Relaxed structures from a DFT study of a Mo vacancy near the interface of h-BN on monolayer MoS2

They can include metastable forms and reference structures, such as a clean host or a free molecule. Learned potentials proposed many of the starting structures, and made any amorphous part.

A periodic cell (B252Mo51N252S104, charge -2), relaxed in HSE06+D3(BJ):
659
Lattice="11.4385 19.8119 0 -11.4384 19.8119 0 0 0 16.3476" pbc="T T T"
S 0.454 2.918 1.542
S 2.651 5.249 1.537
S -4.436 9.948 1.546
S 3.959 10.649 1.534
S 0.857 11.461 1.537
S -2.241 12.263 1.544
S 6.168 12.92 1.542
S -5.307 12.973 1.541
S -0.008 14.492 1.549
S 8.36 15.192 1.545
S -3.101 15.266 1.542
S -6.175 15.997 1.545
S 5.282 15.966 1.546
S -9.249 16.722 1.543
S 2.202 16.749 1.548
S -0.877 17.529 1.548
S 7.481 18.234 1.545
S -3.961 18.291 1.546
S -7.042 19.023 1.546
S 4.405 19.019 1.547
S -10.119 19.734 1.54
S 1.333 19.802 1.548
S 9.682 20.49 1.54
S -1.745 20.569 1.547
S -4.828 21.323 1.547
S 6.607 21.284 1.546
S -7.908 22.044 1.548
S 3.546 22.082 1.549
S 0.465 22.844 1.547
S 8.805 23.516 1.546
S -2.619 23.606 1.547
S 2.676 25.125 1.549
S -0.415 25.885 1.548
S -3.499 26.647 1.544
S -6.59 27.395 1.534
S 1.788 28.169 1.549
S -1.307 28.928 1.547
S 3.953 30.474 1.546
S 0.881 31.216 1.546
S -2.199 31.966 1.546
S 3.067 33.509 1.544
S -0.005 34.248 1.544
S -0.883 37.276 1.543
S -0.431 5.892 1.557
S -3.404 6.865 1.584
S -1.405 9.274 1.557
S 3.089 13.699 1.554
S -5.697 24.36 1.554
S 5.765 24.373 1.552
S 4.888 27.412 1.551
S -4.405 29.684 1.556
S 1.371 8.243 2.067
Mo -1.313 2.432 3.08
Mo 0.919 4.675 3.08
Mo -2.118 5.451 3.08
Mo 3.152 6.985 3.08
Mo -3.069 8.746 3.08
Mo 5.261 9.363 3.08
Mo 2.205 10.257 3.08
Mo -0.913 11.022 3.08
Mo -3.997 11.727 3.08
Mo -7.053 12.443 3.08
Mo 4.42 12.419 3.08
Mo 1.314 13.22 3.08
Mo -1.789 14.019 3.08
Mo -4.859 14.744 3.08
Mo 6.602 14.693 3.08
Mo -7.929 15.47 3.08
Mo 3.524 15.476 3.08
Mo 0.44 16.26 3.08
Mo -2.646 17.031 3.08
Mo 8.799 16.965 3.08
Mo 5.723 17.741 3.08
Mo -5.723 17.769 3.08
Mo -8.8 18.489 3.08
Mo 2.646 18.524 3.08
Mo 11 19.23 3.08
Mo -0.429 19.301 3.08
Mo 7.924 20.003 3.08
Mo -3.508 20.061 3.08
Mo -6.587 20.794 3.08
Mo 4.849 20.792 3.08
Mo -9.667 21.488 3.08
Mo 1.782 21.577 3.08
Mo -1.298 22.341 3.08
Mo -4.377 23.094 3.08
Mo 7.046 23.053 3.08
Mo -7.46 23.82 3.08
Mo 3.996 23.859 3.08
Mo 0.909 24.619 3.08
Mo -2.177 25.381 3.08
Mo -5.251 26.146 3.08
Mo 6.223 26.152 3.08
Mo 3.117 26.903 3.08
Mo 0.023 27.662 3.08
Mo -3.066 28.418 3.08
Mo 5.268 29.212 3.08
Mo 2.204 29.954 3.08
Mo -0.875 30.704 3.08
Mo -3.956 31.466 3.08
Mo 1.315 32.991 3.08
Mo -1.76 33.739 3.08
Mo 0.436 36.019 3.08
S 1.372 8.243 4.093
S 0.454 2.918 4.617
S 2.651 5.249 4.623
S -0.431 5.892 4.603
S -3.404 6.865 4.577
S -1.405 9.274 4.604
S -4.436 9.948 4.614
S 3.959 10.649 4.626
S 0.857 11.461 4.623
S -2.241 12.263 4.617
S 6.168 12.92 4.618
S -5.307 12.973 4.62
S 3.089 13.699 4.607
S -0.008 14.492 4.611
S 8.36 15.192 4.615
S -3.101 15.267 4.618
S -6.175 15.997 4.616
S 5.282 15.966 4.614
S -9.249 16.722 4.617
S 2.202 16.749 4.613
S -0.877 17.529 4.612
S 7.481 18.235 4.615
S -3.961 18.291 4.614
S -7.042 19.024 4.614
S 4.405 19.019 4.613
S -10.119 19.734 4.62
S 1.333 19.802 4.612
S 9.682 20.49 4.62
S -1.745 20.569 4.613
S -4.828 21.323 4.613
S 6.607 21.284 4.614
S -7.908 22.045 4.612
S 3.546 22.081 4.611
S 0.464 22.844 4.613
S 8.805 23.516 4.614
S -2.62 23.606 4.613
S -5.698 24.36 4.606
S 5.765 24.373 4.609
S 2.676 25.125 4.611
S -0.415 25.885 4.612
S -3.499 26.647 4.616
S -6.59 27.395 4.625
S 4.888 27.411 4.609
S 1.788 28.169 4.611
S -1.307 28.928 4.613
S -4.405 29.684 4.604
S 3.953 30.474 4.615
S 0.881 31.216 4.614
S -2.199 31.966 4.615
S 3.067 33.509 4.616
S -0.005 34.248 4.616
S -0.883 37.277 4.617
B 0.088 1.218 7.883
N -1.001 2.161 7.888
B 1.722 3.106 7.895
B -0.728 3.578 7.901
N 0.634 4.049 7.916
N -1.817 4.52 7.919
B 0.904 5.464 7.936
B -1.544 5.935 7.936
N 2.267 5.936 7.935
N -2.633 6.878 7.936
B 2.539 7.349 7.92
B 0.086 7.821 7.947
N 3.901 7.822 7.913
B -2.361 8.293 7.932
N 1.45 8.293 7.91
B -4.812 8.765 7.89
N -3.451 9.236 7.909
B 4.173 9.237 7.9
B 1.721 9.709 7.916
N 5.536 9.709 7.886
B -0.73 10.178 7.93
N 3.083 10.18 7.91
B -3.178 10.651 7.896
N 0.632 10.651 7.929
B -5.63 11.124 7.881
N -1.818 11.124 7.917
B 5.808 11.124 7.882
N -4.269 11.596 7.883
B 3.356 11.595 7.894
N -6.72 12.068 7.889
B 0.905 12.066 7.899
N 4.719 12.068 7.889
B -1.546 12.538 7.9
N 2.267 12.539 7.894
B -3.996 13.011 7.905
N -0.184 13.011 7.894
B 7.442 13.011 7.901
B -6.447 13.483 7.912
N -2.635 13.484 7.912
B 4.991 13.483 7.911
N -5.085 13.956 7.932
B 2.54 13.954 7.896
N 6.353 13.955 7.927
N -7.536 14.427 7.925
B 0.088 14.425 7.887
N 3.903 14.426 7.925
B -2.363 14.898 7.926
N 1.451 14.898 7.892
N -1.002 15.37 7.907
B 1.724 16.312 7.907
N -8.353 16.784 7.947
B -0.729 16.785 7.91
N 3.086 16.784 7.947
N 0.634 17.256 7.899
N -1.819 17.728 7.939
N 9.619 17.728 7.938
B -10.533 18.671 7.899
B 0.906 18.671 7.896
N -9.17 19.142 7.92
B -1.547 19.143 7.917
N 2.268 19.142 7.915
B 9.892 19.143 7.92
N -0.184 19.614 7.887
N 11.254 19.614 7.891
N -2.636 20.086 7.931
N 8.802 20.086 7.937
B -8.899 20.558 7.907
B 2.541 20.557 7.904
N -7.537 21.028 7.926
B 0.089 21.03 7.881
N 3.902 21.028 7.922
N -9.988 21.501 7.886
B -2.363 21.501 7.902
N 1.451 21.501 7.883
B 9.076 21.501 7.906
B -4.814 21.972 7.912
N -1.001 21.974 7.888
B 6.625 21.972 7.915
B -7.265 22.445 7.9
N -3.452 22.444 7.901
B 4.174 22.444 7.9
N 7.986 22.444 7.905
N -5.903 22.916 7.894
B 1.723 22.917 7.9
N 5.535 22.916 7.895
N -8.354 23.388 7.899
B -0.727 23.389 7.91
N 3.085 23.389 7.902
B -3.179 23.86 7.9
N 0.634 23.861 7.926
B 8.26 23.86 7.896
B -5.631 24.332 7.882
N -1.816 24.332 7.926
B 5.809 24.332 7.883
B -8.083 24.804 7.903
N -4.268 24.804 7.893
B 3.357 24.805 7.915
N 7.17 24.803 7.888
N -6.72 25.276 7.892
N 4.718 25.276 7.897
B -3.995 26.219 7.909
B 7.445 26.219 7.897
B -6.448 26.691 7.896
B 4.992 26.691 7.901
N -5.085 27.162 7.9
N 6.353 27.162 7.893
N 3.901 27.634 7.933
B -4.813 28.577 7.897
N -3.45 29.048 7.918
B 4.174 29.049 7.914
N 5.535 29.521 7.886
N 3.083 29.992 7.931
B -3.179 30.463 7.905
N -1.817 30.935 7.923
N -4.268 31.407 7.885
B 3.357 31.407 7.903
B 0.906 31.878 7.913
B -1.546 32.35 7.902
N 2.267 32.35 7.902
N -0.184 32.822 7.897
N -2.635 33.295 7.903
B 2.541 33.766 7.899
B 0.089 34.238 7.887
B -2.363 34.711 7.918
N 1.451 34.71 7.892
N -1.001 35.182 7.901
B 1.724 36.125 7.907
B -0.729 36.597 7.907
N 0.634 37.068 7.9
N -0.183 6.407 7.969
N -1 8.764 7.963
B -4.813 15.37 7.969
B 6.625 15.37 7.963
B -7.263 15.841 7.956
N -3.452 15.842 7.972
B 4.175 15.841 7.955
N 7.987 15.842 7.963
N -5.902 16.313 7.996
N 5.536 16.313 7.993
B -3.18 17.257 7.973
B 8.258 17.257 7.97
B -5.631 17.728 8.001
B 5.808 17.727 8
B -8.081 18.199 7.953
N -4.27 18.2 8.002
B 3.358 18.198 7.951
N 7.169 18.199 8.002
N -6.72 18.67 7.99
N 4.719 18.67 7.989
B -3.998 19.614 7.965
B 7.441 19.614 7.968
B -6.448 20.085 7.958
B 4.991 20.085 7.958
N -5.087 20.557 7.956
N 6.352 20.557 7.96
B 0.907 25.276 7.962
B -1.544 25.747 7.957
N 2.267 25.748 7.961
N -0.183 26.219 7.994
N -2.633 26.69 7.951
B 2.54 27.163 7.966
B 0.089 27.634 7.999
B -2.361 28.105 7.954
N 1.45 28.106 7.999
N -1 28.576 7.99
B 1.723 29.52 7.964
B -0.728 29.991 7.957
N 0.633 30.463 7.957
N 0.088 1.217 11.254
B -1.001 2.161 11.254
N 1.722 3.104 11.254
N -0.729 3.576 11.254
B 0.633 4.048 11.254
B -1.818 4.52 11.254
N 0.906 5.462 11.254
N -1.546 5.934 11.254
B 2.267 5.934 11.254
B -0.184 6.406 11.254
B -2.635 6.878 11.254
N 2.539 7.349 11.254
N 0.089 7.821 11.254
B 3.901 7.821 11.254
N -2.363 8.293 11.254
B 1.449 8.293 11.254
N -4.814 8.765 11.254
B -1.001 8.765 11.254
B -3.452 9.236 11.254
N 4.173 9.236 11.254
N 1.722 9.708 11.254
B 5.535 9.708 11.254
N -0.729 10.18 11.254
B 3.084 10.18 11.254
N -3.18 10.652 11.254
B 0.633 10.651 11.254
N -5.631 11.123 11.254
B -1.818 11.123 11.254
N 5.808 11.123 11.254
B -4.269 11.595 11.254
N 3.356 11.595 11.254
B -6.72 12.066 11.254
N 0.905 12.067 11.254
B 4.718 12.067 11.254
N -1.546 12.538 11.254
B 2.267 12.538 11.254
N -3.997 13.01 11.254
B -0.184 13.01 11.254
N 7.442 13.01 11.254
N -6.448 13.482 11.254
B -2.635 13.481 11.254
N 4.99 13.482 11.254
B -5.086 13.953 11.254
N 2.539 13.954 11.254
B 6.352 13.953 11.254
B -7.537 14.425 11.254
N 0.088 14.425 11.254
B 3.901 14.425 11.254
N -2.362 14.897 11.254
B 1.45 14.897 11.254
N -4.814 15.368 11.254
B -1.001 15.368 11.254
N 6.625 15.368 11.254
N -7.265 15.84 11.254
B -3.452 15.84 11.254
N 4.173 15.84 11.254
B 7.986 15.84 11.254
B -5.903 16.312 11.254
N 1.722 16.312 11.254
B 5.535 16.312 11.254
B -8.354 16.784 11.254
N -0.729 16.784 11.254
B 3.084 16.784 11.254
N -3.179 17.255 11.254
B 0.633 17.255 11.254
N 8.259 17.256 11.254
N -5.631 17.727 11.254
B -1.818 17.727 11.254
N 5.807 17.727 11.254
B 9.62 17.728 11.254
N -8.082 18.199 11.254
B -4.269 18.199 11.254
N 3.356 18.199 11.254
B 7.169 18.199 11.254
N -10.533 18.671 11.254
B -6.72 18.671 11.254
N 0.905 18.671 11.254
B 4.718 18.671 11.254
B -9.171 19.142 11.254
N -1.546 19.143 11.254
B 2.267 19.142 11.254
N 9.893 19.142 11.254
N -3.997 19.614 11.254
B -0.184 19.614 11.254
N 7.442 19.614 11.254
B 11.254 19.614 11.254
N -6.448 20.086 11.254
B -2.635 20.086 11.254
N 4.99 20.086 11.254
B 8.803 20.086 11.254
N -8.899 20.557 11.254
B -5.086 20.558 11.254
N 2.539 20.558 11.254
B 6.352 20.558 11.254
B -7.537 21.029 11.254
N 0.088 21.029 11.254
B 3.901 21.029 11.254
B -9.988 21.501 11.254
N -2.363 21.501 11.254
B 1.45 21.501 11.254
N 9.076 21.501 11.254
N -4.814 21.973 11.254
B -1.001 21.973 11.254
N 6.625 21.973 11.254
N -7.265 22.444 11.254
B -3.452 22.444 11.254
N 4.174 22.444 11.254
B 7.987 22.445 11.254
B -5.903 22.916 11.254
N 1.722 22.916 11.254
B 5.536 22.916 11.254
B -8.354 23.388 11.254
N -0.729 23.388 11.254
B 3.084 23.388 11.254
N -3.18 23.859 11.254
B 0.633 23.859 11.254
N 8.259 23.86 11.254
N -5.631 24.331 11.254
B -1.818 24.331 11.254
N 5.808 24.331 11.254
N -8.082 24.803 11.254
B -4.27 24.803 11.254
N 3.357 24.803 11.254
B 7.17 24.803 11.254
B -6.721 25.275 11.254
N 0.905 25.274 11.254
B 4.719 25.275 11.254
N -1.546 25.746 11.254
B 2.267 25.746 11.254
N -3.997 26.218 11.254
B -0.184 26.218 11.254
N 7.441 26.218 11.254
N -6.448 26.69 11.254
B -2.636 26.69 11.254
N 4.991 26.69 11.254
B -5.087 27.161 11.254
N 2.54 27.161 11.254
B 6.353 27.161 11.254
N 0.088 27.633 11.254
B 3.902 27.633 11.254
N -2.363 28.105 11.254
B 1.45 28.105 11.254
N -4.814 28.577 11.254
B -1.001 28.576 11.254
B -3.452 29.048 11.254
N 4.174 29.048 11.254
N 1.722 29.52 11.254
B 5.536 29.52 11.254
N -0.729 29.992 11.254
B 3.084 29.992 11.254
N -3.18 30.463 11.254
B 0.633 30.463 11.254
B -1.818 30.935 11.254
B -4.269 31.407 11.254
N 3.357 31.407 11.254
N 0.905 31.879 11.254
N -1.546 32.35 11.254
B 2.267 32.35 11.254
B -0.184 32.822 11.254
B -2.635 33.294 11.254
N 2.539 33.765 11.254
N 0.088 34.237 11.254
N -2.363 34.709 11.254
B 1.45 34.709 11.254
B -1.001 35.181 11.254
N 1.722 36.124 11.254
N -0.729 36.596 11.254
B 0.633 37.068 11.254
N -0.183 6.408 14.539
N -1 8.765 14.545
B -4.813 15.37 14.54
B 6.625 15.37 14.545
N -3.452 15.843 14.536
N 7.986 15.842 14.545
N -5.903 16.313 14.512
N 5.536 16.313 14.515
B -3.181 17.257 14.535
B 8.258 17.257 14.538
B -5.631 17.728 14.507
B 5.808 17.728 14.508
N -4.27 18.2 14.506
N 7.169 18.2 14.506
N -6.72 18.671 14.518
N 4.719 18.67 14.519
B -3.998 19.614 14.543
B 7.441 19.614 14.539
B -6.448 20.086 14.549
B 4.991 20.085 14.55
N 6.352 20.557 14.547
B 0.906 25.277 14.545
N 2.267 25.748 14.547
N -0.183 26.219 14.514
B 2.54 27.163 14.542
B 0.089 27.634 14.508
N 1.45 28.106 14.509
N -1 28.577 14.518
B 1.722 29.52 14.544
B 0.088 1.219 14.624
N -1.001 2.161 14.619
B 1.722 3.106 14.612
B -0.728 3.578 14.606
N 0.634 4.049 14.591
N -1.817 4.52 14.588
B 0.904 5.465 14.571
B -1.544 5.936 14.572
N 2.267 5.936 14.572
N -2.634 6.878 14.572
B 2.539 7.35 14.588
B 0.086 7.821 14.561
N 3.901 7.823 14.594
B -2.361 8.293 14.576
N 1.45 8.294 14.598
B -4.812 8.765 14.618
N -3.452 9.237 14.6
B 4.173 9.237 14.608
B 1.721 9.71 14.592
N 5.535 9.709 14.621
B -0.73 10.179 14.579
N 3.083 10.181 14.598
B -3.178 10.651 14.612
N 0.632 10.651 14.579
B -5.63 11.124 14.627
N -1.818 11.124 14.592
B 5.808 11.124 14.626
N -4.269 11.596 14.625
B 3.356 11.595 14.614
N -6.72 12.068 14.619
B 0.904 12.066 14.61
N 4.719 12.068 14.618
B -1.546 12.538 14.609
N 2.267 12.539 14.614
B -3.996 13.011 14.603
N -0.184 13.011 14.615
B 7.442 13.011 14.606
B -6.447 13.483 14.596
N -2.635 13.484 14.597
B 4.991 13.483 14.597
N -5.086 13.956 14.576
B 2.54 13.954 14.612
N 6.353 13.956 14.581
N -7.536 14.427 14.584
B 0.088 14.426 14.622
N 3.903 14.427 14.583
B -2.363 14.898 14.582
N 1.451 14.898 14.616
N -1.002 15.371 14.602
B -7.263 15.841 14.552
B 4.175 15.841 14.553
B 1.724 16.312 14.601
N -8.353 16.784 14.561
B -0.729 16.785 14.599
N 3.086 16.784 14.561
N 0.633 17.256 14.609
N -1.819 17.729 14.569
N 9.619 17.728 14.57
B -8.081 18.2 14.555
B 3.358 18.199 14.557
B -10.533 18.672 14.608
B 0.906 18.671 14.612
N -9.17 19.142 14.588
B -1.547 19.143 14.591
N 2.268 19.142 14.593
B 9.892 19.144 14.588
N -0.184 19.615 14.621
N 11.254 19.614 14.616
N -2.636 20.086 14.577
N 8.802 20.086 14.571
B -8.899 20.558 14.6
N -5.087 20.557 14.551
B 2.54 20.557 14.604
N -7.537 21.029 14.582
B 0.089 21.03 14.626
N 3.902 21.028 14.585
N -9.988 21.501 14.621
B -2.363 21.501 14.605
N 1.451 21.502 14.625
B 9.075 21.502 14.602
B -4.815 21.972 14.596
N -1.001 21.974 14.62
B 6.625 21.972 14.593
B -7.266 22.445 14.607
N -3.452 22.445 14.606
B 4.174 22.445 14.608
N 7.986 22.444 14.603
N -5.903 22.916 14.613
B 1.723 22.918 14.608
N 5.535 22.916 14.613
N -8.354 23.389 14.608
B -0.728 23.389 14.597
N 3.084 23.389 14.606
B -3.179 23.86 14.607
N 0.634 23.862 14.581
B 8.26 23.861 14.611
B -5.631 24.332 14.625
N -1.816 24.333 14.582
B 5.809 24.332 14.625
B -8.083 24.805 14.604
N -4.268 24.804 14.614
B 3.357 24.805 14.592
N 7.17 24.804 14.62
N -6.72 25.276 14.615
N 4.718 25.276 14.611
B -1.544 25.748 14.55
B -3.995 26.219 14.598
B 7.444 26.219 14.611
B -6.448 26.691 14.612
N -2.633 26.69 14.556
B 4.991 26.692 14.607
N -5.085 27.162 14.607
N 6.353 27.162 14.615
N 3.9 27.635 14.575
B -2.361 28.105 14.554
B -4.813 28.577 14.611
N -3.45 29.048 14.589
B 4.174 29.049 14.594
N 5.535 29.521 14.622
B -0.728 29.991 14.55
N 3.083 29.992 14.577
B -3.179 30.463 14.602
N 0.633 30.463 14.551
N -1.817 30.935 14.584
N -4.268 31.408 14.623
B 3.357 31.407 14.605
B 0.905 31.878 14.595
B -1.546 32.35 14.606
N 2.267 32.351 14.606
N -0.184 32.822 14.611
N -2.635 33.295 14.604
B 2.541 33.766 14.609
B 0.088 34.238 14.621
B -2.363 34.711 14.59
N 1.451 34.71 14.616
N -1.001 35.182 14.607
B 1.724 36.125 14.601
B -0.729 36.597 14.6
N 0.633 37.068 14.608
